Relaxed structures: amorphous SiO2/HfO2 with an oxide layer of 50% Gd and 50% Mg

Each slab has the added oxide between SiO2 below and HfO2 above. Learned potentials melted, quenched and relaxed it. DFT then relaxed only its middle, for up to 12 steps.

A slab (Gd4Hf24Mg4O106Si24), relaxed in r2SCAN:
162
Lattice="10.5 0 0 0 10.5 0 0 0 29" pbc="T T F"
O 0.076 7.246 5.367
O 2.615 6.814 5.542
O 3.907 4.44 5.947
O 7.717 6.801 5.896
O 5.443 2.107 6.033
O 1.752 9.341 6.008
O 6.523 4.466 6.084
Si 1.427 7.761 6.118
O 3.986 0.092 6.193
O 5.176 6.732 6.185
Si 9.23 7.217 6.296
Si 3.738 6.014 6.375
O 6.92 10.473 6.379
Si 5.208 3.607 6.51
O 9.103 8.836 6.481
Si 5.449 0.635 6.713
Si 6.545 5.991 6.652
Si 2.524 10.424 6.94
Si 8.323 10.082 7.149
O 1.488 1.186 7.166
O 9.539 5.99 7.34
O 9.348 0.839 7.351
O 10.342 3.313 7.38
O 1.266 7.563 7.735
Si 0.108 1.765 7.861
O 3.376 6.123 7.96
O 5.057 3.62 8.127
Si 10.142 4.735 8.16
O 5.37 0.556 8.332
O 6.45 5.825 8.302
O 2.964 9.984 8.459
O 7.96 9.428 8.576
Si 2.001 6.512 8.731
O 1.083 5.178 8.771
Si 5.653 4.68 9.19
Si 4.172 0.146 9.338
O 0.239 1.765 9.474
O 9.281 4.729 9.573
O 2.191 7.213 10.106
O 3.643 1.415 10.176
O 6.693 3.898 10.173
O 4.434 5 10.25
Si 8.115 9.306 10.168
O 4.835 9.611 10.357
O 9.615 8.984 10.52
Mg 0.827 8.323 10.703
O 7.584 0.22 10.823
O 7.028 8.244 10.884
Si 0.311 2.131 11.055
Si 9.729 4.85 11.143
O 0.378 3.725 11.343
Si 5.527 8.695 11.477
O 4.429 7.507 11.647
Si 3.212 1.536 11.747
O 1.585 1.458 11.758
O 9.525 1.607 11.831
Si 6.983 3.845 11.763
Si 4.212 4.556 11.787
O 10.334 6.23 11.771
O 8.387 4.585 12.031
Si 8.05 1.057 12.108
O 3.666 3.07 12.167
O 7.047 2.329 12.334
O 5.702 4.544 12.536
O 1.682 7.796 12.495
O 3.206 5.516 12.619
O 3.768 0.399 12.678
Si 3.239 7.163 12.675
O 5.88 9.153 12.982
Si 0.248 7.142 13.087
O 9.681 8.295 13.331
Mg 7.756 8.627 13.34
O 8.056 0.176 13.46
O 3.587 7.645 14.167
O 0.538 6.578 14.569
Gd 4.368 10.009 14.564
O 7.771 7.307 14.866
O 3.216 1.773 15.02
Gd 4.266 3.617 15.026
O 9.583 2.143 15.142
Hf 8.203 0.84 15.387
Mg 9.625 7.882 15.403
O 6.172 0.468 15.684
Gd 1.136 1.769 15.699
O 2.604 4.631 15.742
O 5.876 5.484 15.842
Gd 2.294 7.045 15.893
O 9.212 9.77 15.911
Si 6.657 6.956 15.971
O 2.76 9.315 16.108
O 5.819 8.326 16.276
O 0.14 8.087 17.226
O 0.949 3.09 17.438
O 4.524 3.548 17.407
O 7.496 6.459 17.374
O 7.986 0.889 17.528
O 3.821 6.194 17.503
O 0.901 0.428 17.626
O 4.298 0.779 17.618
O 7.885 3.721 17.646
O 0.881 5.661 17.594
Hf 6.084 10.073 17.56
Hf 2.549 4.488 17.808
Hf 6.207 4.72 17.82
Mg 9.793 4.377 17.934
Hf 9.549 9.75 17.981
Hf 2.824 9.916 17.978
O 7.618 8.965 18.295
O 4.662 8.941 18.558
Hf 0.665 7.051 19.036
O 2.3 8.241 18.963
Hf 4.458 2.083 19.143
Hf 7.897 2.158 19.136
Hf 0.853 1.897 19.157
Hf 4.074 7.162 19.171
Hf 7.965 7.23 19.204
O 2.662 3.06 19.274
O 9.691 3.046 19.385
O 6.109 3.264 19.375
O 6.124 0.679 19.492
O 9.44 5.82 19.467
O 6.014 6.098 19.46
O 9.663 8.357 19.508
O 9.602 0.566 19.586
O 2.507 5.77 19.63
O 2.556 0.583 19.655
O 0.804 1.745 21.249
O 4.295 1.745 21.249
O 7.801 1.741 21.247
O 0.807 6.993 21.23
O 4.29 6.993 21.231
O 7.801 6.987 21.228
O 0.802 4.463 21.442
O 4.302 4.464 21.442
O 7.802 4.458 21.433
O 0.805 9.717 21.432
O 4.301 9.718 21.432
O 7.802 9.713 21.425
Hf 2.553 0.336 21.729
Hf 6.053 0.331 21.724
Hf 9.554 0.33 21.725
Hf 2.552 5.58 21.721
Hf 6.053 5.575 21.716
Hf 9.552 5.574 21.716
Hf 0.802 2.993 22.836
Hf 4.302 2.994 22.835
Hf 7.802 2.991 22.832
Hf 0.804 8.241 22.817
Hf 4.301 8.242 22.817
Hf 7.803 8.239 22.811
O 2.551 1.698 23.212
O 6.053 1.695 23.202
O 9.552 1.693 23.204
O 2.551 6.948 23.195
O 6.051 6.946 23.182
O 9.554 6.943 23.184
O 2.553 9.39 23.248
O 6.054 9.386 23.244
O 9.551 9.384 23.242
O 2.552 4.143 23.255
O 6.056 4.14 23.254
O 9.549 4.139 23.253

A slab (Gd4Hf24Mg4O106Si24), relaxed in r2SCAN:
162
Lattice="10.5 0 0 0 10.5 0 0 0 29" pbc="T T F"
O 3.287 2.171 5.425
O 3.533 9.895 5.369
O 1.272 0.677 5.458
O 3.229 7.18 5.719
O 9.991 2.781 5.812
O 2.45 4.68 5.936
Si 2.821 0.724 5.972
O 5.011 3.895 6.113
O 9.232 0.253 6.161
Si 0.002 1.269 6.219
O 7.404 2.807 6.269
Si 3.462 3.5 6.332
Si 3.416 8.642 6.4
Si 2.376 6.126 6.63
Si 8.826 3.444 6.74
O 8.62 5.064 6.839
O 0.836 6.633 6.792
Si 6.089 3.212 7.116
O 1.993 8.897 7.196
O 4.726 8.61 7.333
O 7.237 9.408 7.287
O 6.768 6.92 7.533
Si 8.752 9.887 7.461
O 3.221 0.674 7.579
O 9.786 8.64 7.633
Si 0.744 7.982 7.722
O 0.48 1.343 7.779
O 5.498 1.942 7.938
O 3.233 3.182 7.931
Si 7.53 5.58 7.955
Si 6.188 8.374 7.951
O 3.021 6.167 8.145
O 6.457 4.384 8.168
O 9.069 2.975 8.282
Si 3.953 1.817 8.48
O 8.807 0.345 8.78
Si 9.789 1.639 8.839
O 1.099 7.539 9.242
O 8.31 5.81 9.341
Si 2.384 6.539 9.618
O 6.059 8.478 9.565
O 3.761 1.663 10.037
O 1.77 5.124 10.195
O 10.217 1.643 10.373
O 9.101 8.032 10.537
Si 8.798 6.469 10.719
O 3.296 7.215 10.719
Si 5.834 9.172 11.018
O 4.413 9.914 11.158
Gd 9.054 10.007 11.178
O 7.006 10.238 11.245
Si 3.841 0.891 11.447
O 10.005 5.631 11.356
Si 0.963 5.012 11.59
Si 10.143 2.293 11.924
O 7.633 6.285 11.873
O 0.775 3.437 12.02
O 2.432 0.731 12.166
O 8.647 2.671 12.241
O 5.819 8.084 12.294
O 4.79 1.801 12.42
Mg 3.056 7.287 12.601
O 10.443 0.884 12.738
O 1.725 5.787 12.787
Si 7.139 7.366 12.934
O 8.302 8.546 13.121
Hf 1.548 0.195 13.845
Mg 7.797 2.181 13.851
Si 4.495 2.379 13.902
O 2.359 8.842 13.878
O 3.994 3.898 14.042
O 7.657 0.304 14.383
Mg 2.38 4.943 14.377
O 6.947 6.699 14.428
Si 8.573 9.497 14.437
O 3.782 6.435 14.606
O 10.161 9.634 14.604
O 3.481 1.367 14.71
O 5.949 2.445 14.688
O 1.36 3.394 15.137
O 8.824 3.044 15.347
Gd 5.366 4.967 15.492
Hf 3.107 8.009 15.59
O 1.22 0.877 15.712
O 8.008 8.664 15.728
O 4.653 9.064 15.8
Gd 5.795 0.352 15.942
O 8.853 5.805 15.969
Si 7.772 7.064 15.961
Hf 0.021 4.364 16.161
O 1.477 5.834 16.162
Mg 0.079 10.041 16.458
Hf 2.397 2.107 16.644
Si 8.026 2.943 16.753
O 1.615 8.888 16.764
O 6.462 6.622 16.889
O 6.766 3.953 17.034
O 7.519 1.448 17.094
O 4.226 1.339 17.25
O 4.026 4.298 17.34
O 1.311 3.687 17.681
O 9.128 3.758 17.709
O 3.516 7.24 17.652
O 8.594 7.361 17.776
O 9.568 0.205 17.945
Hf 2.393 5.391 18.002
Hf 7.918 5.437 18.139
O 1.861 0.964 18.333
O 6.01 9.947 18.443
Hf 2.129 8.54 18.585
O 1.064 6.839 18.805
Hf 7.701 0.578 18.959
Gd 5.353 7.605 18.958
Hf 4.471 0.742 19.142
O 6.09 2.026 19.319
Hf 4.998 3.892 19.269
O 6.256 5.499 19.263
Hf 0.209 0.782 19.414
Hf 9.729 7.685 19.363
O 0.624 9.296 19.6
O 3.682 9.302 19.643
O 3.573 5.485 19.69
O 8.963 1.896 19.789
O 3.597 2.449 19.781
O 8.926 5.881 19.799
O 8.482 9.295 19.828
O 4.851 0.518 21.395
O 10.103 0.508 21.409
O 4.852 4.015 21.395
O 10.105 4.01 21.411
O 4.853 7.517 21.391
O 10.104 7.512 21.412
O 2.324 0.512 21.59
O 7.576 0.521 21.601
O 2.327 4.015 21.593
O 7.578 4.018 21.6
O 2.324 7.515 21.588
O 7.58 7.52 21.6
Hf 3.444 2.264 21.876
Hf 8.695 2.268 21.895
Hf 3.443 5.767 21.875
Hf 8.695 5.768 21.896
Hf 3.443 9.265 21.873
Hf 8.694 9.271 21.894
Hf 0.862 0.511 22.989
Hf 6.103 0.52 22.983
Hf 0.864 4.012 22.99
Hf 6.105 4.019 22.983
Hf 0.863 7.513 22.99
Hf 6.105 7.52 22.98
O 4.812 5.772 23.35
O 4.812 9.269 23.347
O 2.014 2.261 23.408
O 4.813 2.271 23.351
O 7.255 2.271 23.418
O 10.072 2.262 23.364
O 2.01 5.766 23.408
O 7.252 5.77 23.413
O 10.067 5.76 23.369
O 2.011 9.26 23.408
O 7.252 9.271 23.414
O 10.067 9.268 23.367

A slab (Gd4Hf24Mg4O106Si24), relaxed in r2SCAN:
162
Lattice="10.5 0 0 0 10.5 0 0 0 28" pbc="T T F"
O 6.418 1.572 5.029
O 4.098 6.416 5.03
O 6.151 4.342 5.055
O 1.29 6.825 5.074
O 8.534 3.008 5.202
O 9.166 7.465 5.174
O 7.341 9.453 5.336
O 0.769 2.7 5.601
Si 6.956 3.012 5.598
O 6.619 6.899 5.606
O 4.811 10.078 5.594
O 10.021 4.987 5.664
Si 5.498 5.743 5.662
Si 6.309 0.128 5.788
Si 10.364 6.546 5.804
Si 2.75 7.057 5.769
Si 7.791 7.989 5.889
Si 9.867 3.431 6.009
O 2.774 8.665 6
O 2.642 0.963 6.059
Si 3.431 10.082 6.423
Si 2.055 2.389 6.557
O 3.116 3.634 6.577
O 6.863 2.955 7.231
O 5.06 5.32 7.169
O 2.64 6.227 7.163
O 6.517 0.387 7.373
O 10.346 6.828 7.415
Si 3.524 4.917 7.522
O 8.091 8.083 7.496
O 9.66 3.035 7.584
O 3.594 10.123 8.029
O 1.585 2.335 8.115
Si 6.589 1.735 8.259
Si 9.029 7.041 8.335
O 8.13 5.674 8.509
Si 0.141 2.51 8.797
O 3.415 4.506 9.058
O 5.242 1.835 9.167
O 10.158 1.047 9.299
O 7.718 1.689 9.348
O 6.042 6.97 9.504
Si 3.051 9.663 9.538
O 6.085 4.361 9.633
Si 7.034 5.686 9.663
O 9.525 7.51 9.78
O 3.737 8.169 9.756
O 1.537 9.487 9.985
O 0.306 3.46 10.13
Si 4.572 4.389 10.148
Si 8.803 0.88 10.175
Si 4.844 7.323 10.528
O 3.715 0.304 10.563
O 8.443 9.903 10.635
Si 4.784 1.503 10.692
O 4.205 3.08 11.087
O 4.375 5.756 11.103
O 7.67 5.803 11.132
Gd 0.014 8.664 11.322
O 8.956 1.827 11.479
Si 0.403 3.745 11.732
O 5.359 8.211 11.772
Mg 6.894 9.501 11.765
O 5.855 1.073 11.861
O 1.628 4.718 12.142
O 9.572 4.459 12.321
Si 8.012 4.899 12.415
O 6.96 3.696 12.499
Mg 3.491 4.336 12.645
O 0.583 2.388 12.716
O 2.033 7.653 12.794
Si 9.698 1.464 12.859
O 10.083 10.403 12.981
O 7.89 8.695 13.2
O 9.997 7.21 13.443
Gd 4.079 7.998 13.598
Hf 6.228 2.287 13.66
O 7.883 5.846 13.727
O 4.313 2.93 13.811
Hf 1.248 6.188 13.809
O 8.559 1.767 14.008
Si 8.431 7.37 13.984
O 3.47 5.707 14.062
O 3.917 10.024 14.439
O 5.688 6.957 14.707
O 1.356 4.184 14.817
Gd 2.309 2.154 14.914
Gd 8.913 10.133 14.943
O 6.315 0.59 14.953
O 6.492 3.728 15.151
Hf 4.956 5.239 15.338
O 0.657 0.725 15.387
O 8.288 7.886 15.522
Si 4.894 0.054 15.599
O 1.222 6.676 15.754
O 4.092 1.332 16.304
Hf 7.967 3.79 16.528
Mg 6.464 7.498 16.518
Hf 1.242 4.725 16.708
O 3.714 4.101 16.769
O 5.08 9.408 16.778
O 4.721 6.469 16.897
O 9.16 2.04 17.02
O 9.785 5.004 16.995
O 7.229 5.538 16.981
O 9.818 9.57 17.015
O 1.508 2.616 17.161
Hf 0.539 0.834 17.313
Mg 0.857 7.916 17.351
O 6.557 2.623 17.58
O 2.01 9.69 17.804
Hf 4.628 2.545 17.898
O 1.938 5.98 18.145
O 7.452 7.706 18.326
Hf 3.844 5.825 18.506
Hf 8.583 5.995 18.46
Hf 3.873 9.498 18.453
O 7.317 0.172 18.604
Hf 8.645 9.246 18.632
Hf 8.184 1.918 18.772
O 8.352 4.006 18.782
O 10.01 7.528 18.946
O 4.553 0.776 19.007
O 9.919 0.662 19.12
O 4.78 4.144 19.131
O 4.466 7.693 19.114
O 3.513 2.371 20.712
O 8.763 2.371 20.715
O 3.513 5.873 20.712
O 8.763 5.872 20.714
O 3.514 9.371 20.712
O 8.763 9.369 20.714
O 0.79 2.368 20.914
O 6.042 2.37 20.91
O 0.791 5.868 20.912
O 6.042 5.869 20.909
O 0.792 9.369 20.911
O 6.041 9.371 20.909
Hf 4.931 0.621 21.196
Hf 10.18 0.616 21.199
Hf 4.93 4.121 21.195
Hf 10.179 4.117 21.2
Hf 4.929 7.62 21.194
Hf 10.179 7.618 21.199
Hf 2.266 2.368 22.299
Hf 7.516 2.369 22.3
Hf 2.267 5.867 22.299
Hf 7.516 5.869 22.299
Hf 2.268 9.367 22.298
Hf 7.515 9.369 22.298
O 1.121 0.617 22.724
O 3.563 0.62 22.668
O 6.37 0.621 22.721
O 8.812 0.619 22.672
O 1.121 4.118 22.727
O 3.562 4.12 22.667
O 6.371 4.121 22.723
O 8.811 4.121 22.673
O 1.123 7.618 22.724
O 3.563 7.62 22.67
O 6.371 7.62 22.721
O 8.812 7.62 22.674

A slab (Gd4Hf24Mg4O106Si24), relaxed in r2SCAN:
162
Lattice="10.5 0 0 0 10.5 0 0 0 29" pbc="T T F"
O 2.559 4.74 5.418
O 4.433 6.752 5.432
O 5.259 4.156 5.488
O 10.474 4.151 5.755
Si 4.066 5.213 5.866
O 2.59 8.597 5.864
O 5.133 9.379 5.928
O 5.955 1.586 5.973
O 10.284 9.016 6.143
O 7.864 3.404 6.165
Si 4.122 8.143 6.271
Si 6.244 3.152 6.352
Si 1.242 4.993 6.37
O 0.971 6.608 6.401
O 7.634 10.082 6.429
Si 6.064 0.06 6.586
Si 1.165 8.214 6.572
Si 9.262 3.897 6.83
Si 8.955 9.348 7.068
O 3.843 5.244 7.465
O 9.126 5.378 7.472
O 8.441 7.936 7.642
O 5.896 3.523 7.898
O 1.379 4.453 7.921
O 4.256 7.725 7.869
O 9.848 2.943 8.044
O 5.434 0.229 8.086
O 1.408 8.662 8.105
O 6.817 6.023 8.245
Si 8.358 6.497 8.322
O 9.446 10.3 8.282
Si 3.867 6.323 8.659
Si 0.545 3.571 9.019
Si 6.134 4.733 8.959
Si 6.287 0.147 9.512
O 7.55 1.235 9.497
O 4.846 5.493 9.639
O 2.676 6.854 9.591
Si 1.597 8.061 9.605
Si 8.677 0.049 9.66
O 1.356 2.462 9.781
O 7.43 9.404 9.837
O 8.611 6.537 9.896
O 10.459 4.614 10.142
O 6.906 4.128 10.259
O 0.351 7.294 10.258
O 1.759 9.367 10.544
Si 9.977 6.027 10.742
O 5.399 0.218 10.818
O 3.621 1.985 10.759
O 9.758 10.492 10.814
Si 2.112 2.301 11.216
Mg 7.933 7.613 11.498
Si 0.722 10.176 11.505
Si 4.734 1.382 11.739
O 1.399 1.051 11.924
Si 6.788 3.846 11.88
O 5.813 2.516 12.141
O 2.136 3.524 12.21
O 9.332 6.217 12.173
O 8.108 3.301 12.599
O 6.217 5.135 12.658
O 6.63 7.731 12.763
O 0.349 9.35 12.809
O 4.172 0.775 13.09
O 1.116 5.415 13.527
Si 6.352 6.453 13.686
Si 1.742 3.941 13.764
Gd 9.357 4.62 14.01
O 9.025 0.411 14.233
Gd 7.099 1.809 14.346
O 0.497 3.028 14.283
Si 10.185 9.79 14.268
O 3.571 9.084 14.489
Si 4.09 0.088 14.583
O 5.067 6.597 14.632
Mg 0.922 6.99 14.585
O 7.679 6.159 14.655
O 9.809 8.271 14.688
O 2.986 3.795 14.761
O 5.65 0.097 15.123
O 0.861 10.367 15.205
Mg 9.969 1.822 15.442
O 8.447 3.106 15.415
O 3.21 1.089 15.542
O 5.655 3.003 15.572
O 10.203 5.81 15.792
Hf 4.025 7.697 15.906
O 2.228 7.082 15.994
Hf 8.741 7.235 16.07
Hf 3.848 3.016 16.353
O 7.187 8.488 16.646
Hf 1.688 0.368 16.968
O 7.508 1.138 17.037
Mg 7.111 3.255 16.974
Hf 6.014 10.326 17.143
O 10.323 1.111 17.245
O 3.994 9.331 17.165
O 3.116 4.773 17.419
O 10.264 7.909 17.363
Gd 1.083 5.927 17.542
O 4.838 1.372 17.649
O 2.199 2.208 17.644
O 5.094 6.745 17.593
O 8.212 6.146 17.714
O 5.591 3.813 18.271
Hf 6.694 7.511 18.39
O 1.595 9.57 18.532
O 8.355 3.328 18.561
Hf 8.774 1.25 18.697
O 8.78 9.707 18.849
O 0.317 4.28 18.91
Hf 4.305 5.265 18.933
O 5.886 9.232 18.905
Hf 10.365 8.683 19.104
Hf 8.796 5.059 19.336
Hf 5.033 2.218 19.422
Hf 1.565 2.839 19.462
Gd 3.711 9.23 19.505
O 10.187 6.714 19.727
O 6.837 1.409 19.798
O 10.481 1.554 19.839
O 3.439 3.624 19.803
O 6.921 6.168 19.847
O 3.354 6.834 19.758
O 3.373 1.051 19.882
O 1.591 5.047 21.46
O 5.093 5.047 21.461
O 8.594 5.047 21.459
O 1.593 10.296 21.462
O 5.091 10.297 21.462
O 8.594 10.296 21.462
O 1.593 2.322 21.654
O 5.093 2.322 21.656
O 8.59 2.322 21.654
O 1.592 7.574 21.652
O 5.093 7.573 21.655
O 8.592 7.573 21.654
Hf 3.342 1.207 21.945
Hf 6.841 1.208 21.945
Hf 10.341 1.207 21.944
Hf 3.342 6.458 21.943
Hf 6.842 6.458 21.943
Hf 10.341 6.457 21.942
Hf 1.593 3.793 23.043
Hf 5.093 3.794 23.044
Hf 8.592 3.794 23.044
Hf 1.592 9.043 23.044
Hf 5.093 9.044 23.045
Hf 8.593 9.043 23.045
O 3.341 5.088 23.417
O 6.844 5.087 23.417
O 10.341 5.088 23.417
O 3.342 10.337 23.42
O 6.842 10.336 23.419
O 10.343 10.338 23.419
O 3.342 2.646 23.47
O 6.842 2.645 23.472
O 10.341 2.646 23.467
O 3.341 7.896 23.469
O 6.843 7.895 23.471
O 10.343 7.895 23.468

A slab (Gd4Hf24Mg4O106Si24), relaxed in r2SCAN:
162
Lattice="10.5 0 0 0 10.5 0 0 0 29" pbc="T T F"
O 8.712 0.802 5.399
O 0.924 1.578 5.513
O 3.571 0.845 5.566
O 9.361 3.34 5.641
O 3.072 6.178 5.554
O 2.744 3.464 5.654
O 8.337 8.736 5.84
O 6.132 10.405 5.797
Si 9.87 1.815 5.978
O 0.664 5.128 5.962
O 8.807 6.131 6.05
O 4.128 8.732 6.024
Si 2.43 1.911 6.082
Si 7.721 10.218 6.142
Si 2.249 4.91 6.203
Si 4.583 10.281 6.323
Si 9.651 4.77 6.384
Si 3.612 7.319 6.611
Si 8.448 7.494 6.88
O 4.711 6.505 7.489
O 9.931 1.533 7.582
O 7.008 7.413 7.574
O 2.352 7.602 7.62
O 2.51 1.845 7.71
O 2.392 4.998 7.827
O 7.852 10.403 7.755
O 4.439 0.126 7.926
O 9.295 4.494 7.957
O 9.434 7.773 8.158
O 7.606 2.42 8.251
O 6.715 4.896 8.338
Si 6.062 6.389 8.349
Si 8.604 1.15 8.435
Si 3.667 1.329 8.728
Si 7.96 3.932 8.709
Si 2.115 6.365 8.659
O 4.771 2.489 9.104
O 0.723 6.527 9.413
O 0.746 9.236 9.446
Si 10.344 7.89 9.46
O 5.768 6.923 9.835
O 2.893 0.595 9.927
O 3.208 6.249 9.899
O 8.996 0.861 9.978
O 8.169 4.01 10.296
Si 1.778 10.017 10.493
Si 4.643 3.122 10.654
Si 4.609 6.162 10.682
O 5.221 4.623 10.752
O 9.42 7.731 10.807
O 0.802 0.469 11.349
O 2.525 8.912 11.336
Si 9.805 1.028 11.414
O 5.645 2.176 11.48
O 3.222 3.242 11.508
O 5.898 9.896 11.563
O 10.008 2.64 11.652
Si 8.95 3.841 11.687
O 9.785 5.225 11.952
Si 9.315 6.76 12.125
O 4.683 6.644 12.202
Si 5.618 0.789 12.293
O 9.01 0.341 12.608
O 7.757 6.795 12.589
Gd 7.598 9.16 12.794
O 4.113 0.602 12.929
O 7.904 3.607 12.902
Gd 3.915 8.601 12.909
Si 2.862 3.671 13.062
O 10.148 7.564 13.276
O 1.553 4.571 13.401
Gd 6.293 5.207 13.424
O 6.663 0.951 13.5
O 4.148 4.354 13.804
O 2.41 2.321 13.924
O 5.868 8.675 14.04
Si 3.339 1.057 14.288
Hf 7.764 2.171 14.654
O 3.178 7.455 14.741
O 2.596 10.201 14.711
Hf 0.201 4.22 14.828
O 9.688 2.577 15.123
O 9.348 5.58 15.096
O 6.852 3.754 15.198
Hf 9.802 7.49 15.204
O 8.2 8.546 15.208
O 4.369 1.533 15.439
O 5.926 6.291 15.515
Gd 3.592 5.503 15.774
Hf 6.339 8.199 15.886
O 0.813 8.446 16.123
Hf 2.864 8.802 16.135
O 6.885 0.993 16.163
O 1.328 5.119 16.25
O 4.87 9.591 16.288
Si 5.331 0.699 16.466
Mg 6.629 4.903 16.692
O 4.831 4.295 17.31
O 3.627 7.252 17.318
O 9.561 7.21 17.531
O 9.774 0.224 17.799
O 10.017 3.844 17.875
O 6.957 8.124 17.903
O 2.162 9.803 17.892
O 4.799 0.924 17.958
Hf 0.244 9.039 18.017
Mg 0.105 1.926 18.054
Hf 0.502 5.651 18.1
O 7.24 5.328 18.603
O 1.824 1.757 18.861
O 6.984 2.75 18.917
O 1.271 7.478 18.913
O 2.144 5.143 18.971
Hf 5.365 3.878 19.095
Hf 8.175 7.243 19.087
Hf 3.322 0.455 19.156
Hf 8.58 3.813 19.309
Hf 3.23 7.148 19.263
Mg 8.579 0.365 19.388
Mg 2.353 3.386 19.671
O 9.592 5.647 19.75
O 9.334 8.941 19.671
O 9.518 2.079 19.811
O 4.183 2.388 19.837
O 4.556 5.645 19.828
O 3.988 9.027 19.775
O 3.001 0.349 21.415
O 8.253 0.344 21.414
O 3.002 3.837 21.406
O 8.256 3.855 21.406
O 3.007 7.326 21.412
O 8.259 7.354 21.404
O 0.28 0.345 21.62
O 5.525 0.347 21.609
O 0.279 3.848 21.608
O 5.53 3.846 21.593
O 0.286 7.349 21.604
O 5.532 7.342 21.595
Hf 4.41 2.097 21.896
Hf 9.667 2.098 21.898
Hf 4.411 5.592 21.89
Hf 9.666 5.601 21.891
Hf 4.418 9.092 21.893
Hf 9.666 9.095 21.903
Hf 1.751 0.344 23.003
Hf 6.998 0.348 22.994
Hf 1.75 3.844 22.995
Hf 6.995 3.85 22.986
Hf 1.75 7.34 22.997
Hf 7 7.346 22.986
O 0.6 2.099 23.428
O 3.041 2.097 23.372
O 5.848 2.103 23.419
O 8.286 2.104 23.36
O 0.597 5.598 23.424
O 3.04 5.583 23.366
O 5.845 5.597 23.415
O 8.287 5.605 23.357
O 0.602 9.09 23.433
O 3.042 9.088 23.36
O 5.851 9.094 23.418
O 8.29 9.097 23.369

A slab (Gd4Hf24Mg4O106Si24), relaxed in r2SCAN:
162
Lattice="10.5 0 0 0 10.5 0 0 0 29" pbc="T T F"
O 4.519 5.859 5.421
O 4.384 8.617 5.523
O 6.736 7.377 5.56
O 4.951 3.143 5.756
O 8.844 5.83 5.898
Si 5.155 7.275 5.944
O 5.227 0.574 5.958
O 8.979 3.137 6.097
O 2.621 10.382 6.21
O 0.638 4.596 6.355
Si 4.517 4.554 6.412
Si 4.161 9.939 6.429
Si 8.043 7.101 6.495
O 8.569 0.456 6.604
Si 9.541 4.578 6.614
O 9.036 8.365 6.557
O 1.422 2.11 6.665
Si 5.426 1.963 6.773
Si 8.461 1.982 7.119
O 3.075 4.313 7.106
Si 1.598 0.597 7.246
Si 1.624 3.633 7.219
O 6.899 2.22 7.338
Si 9.264 9.726 7.394
O 0.322 10.137 7.438
O 5.689 4.797 7.519
O 5.017 7.252 7.571
O 7.51 6.721 7.993
O 4.508 1.939 8.127
O 4.37 9.854 8.069
O 9.303 4.631 8.248
Si 6.006 6.187 8.291
O 9.339 2.092 8.501
O 2.257 0.732 8.724
O 1.1 3.578 8.772
Si 3.866 0.668 8.91
O 8.564 9.489 8.861
Si 10.008 3.449 9.133
O 5.67 6.154 9.866
O 4.376 0.428 10.387
Si 8.971 9.287 10.432
O 9.608 7.8 10.547
O 9.687 3.515 10.693
O 10.226 10.215 10.997
Si 5.255 5.8 11.367
O 7.692 9.544 11.35
O 5.438 4.197 11.568
O 2.203 4.019 11.699
O 3.696 6.198 11.739
O 1.03 6.415 11.661
O 8.914 5.722 11.802
Si 4.589 0.85 11.897
Si 9.973 6.956 11.87
O 0.821 1.756 11.992
O 6.031 1.64 12.082
Si 9.172 4.17 12.079
Si 2.255 5.555 12.213
O 3.446 1.851 12.315
Si 0.201 0.323 12.414
O 6.192 6.574 12.438
Si 2.059 2.626 12.497
Si 6.222 3.206 12.583
O 7.807 3.431 12.557
O 4.748 10.103 12.883
O 10.238 4.071 13.278
O 9.877 7.71 13.265
Gd 7.171 10.312 13.25
O 1.341 10.109 13.427
O 9.421 0.325 13.466
O 2.28 5.47 13.864
O 5.499 3.347 14.017
Si 6.303 6.861 14.045
O 2.006 2.798 14.116
Gd 3.97 8.582 14.223
O 6.287 8.473 14.279
Mg 10.314 9.139 14.338
Mg 4.022 4.616 14.538
O 7.602 6.167 14.682
O 4.852 6.417 14.666
Hf 0.776 4.274 14.932
O 7.191 1.229 15.095
Gd 1.735 0.914 15.53
Mg 9.056 1.254 15.814
O 3.4 9.8 15.847
O 0.118 2.585 15.937
O 9.662 5.02 15.948
Hf 5.888 2.482 15.982
O 3.91 3.262 15.979
Si 8.067 5.322 15.98
O 10.424 10.12 15.961
O 7.135 3.993 16.053
O 1.691 4.931 16.764
O 5.691 0.836 17.41
O 7.803 6.017 17.402
O 1.735 0.303 17.712
O 8.642 0.478 17.661
O 1.663 8.338 17.661
Hf 10.498 3.942 17.829
Hf 3.408 4 17.795
O 5.261 8.535 17.777
O 8.648 8.48 17.759
O 1.764 2.838 17.948
O 8.695 3.135 17.93
O 5.391 3.328 17.933
Hf 3.364 9.465 17.917
Hf 10.425 9.58 17.995
Hf 6.986 9.736 18.091
Mg 7.078 4.313 18.395
O 3.818 5.803 18.572
O 10.18 5.652 18.841
Gd 1.655 6.784 19.152
Hf 8.584 6.961 19.15
O 3.65 0.479 19.277
Hf 8.714 1.704 19.348
Hf 5.329 1.769 19.303
Hf 5.263 7.081 19.307
Hf 1.781 1.504 19.391
O 10.461 0.464 19.482
O 6.962 0.474 19.624
O 6.816 5.853 19.586
O 0.016 2.98 19.744
O 3.516 3.015 19.718
O 3.498 8.242 19.703
O 10.36 8.209 19.672
O 6.966 8.366 19.702
O 7.011 2.959 19.855
O 1.727 1.855 21.412
O 5.22 1.853 21.413
O 8.714 1.853 21.414
O 1.724 7.112 21.387
O 5.217 7.107 21.391
O 8.716 7.108 21.388
O 1.724 4.382 21.597
O 5.219 4.38 21.608
O 8.72 4.379 21.603
O 1.726 9.639 21.585
O 5.229 9.636 21.588
O 8.724 9.637 21.586
Hf 3.471 3.264 21.899
Hf 6.969 3.266 21.901
Hf 10.472 3.267 21.895
Hf 3.475 8.519 21.867
Hf 6.974 8.518 21.87
Hf 10.474 8.522 21.866
Hf 1.727 0.598 22.99
Hf 5.226 0.598 22.992
Hf 8.724 0.597 22.991
Hf 1.723 5.86 22.976
Hf 5.22 5.86 22.983
Hf 8.721 5.86 22.978
O 3.469 7.152 23.345
O 6.969 7.152 23.346
O 10.471 7.152 23.337
O 3.473 1.892 23.374
O 6.969 1.894 23.375
O 10.473 1.893 23.365
O 3.468 4.71 23.42
O 6.971 4.712 23.418
O 10.473 4.712 23.412
O 3.477 9.948 23.404
O 6.978 9.949 23.409
O 10.476 9.949 23.404
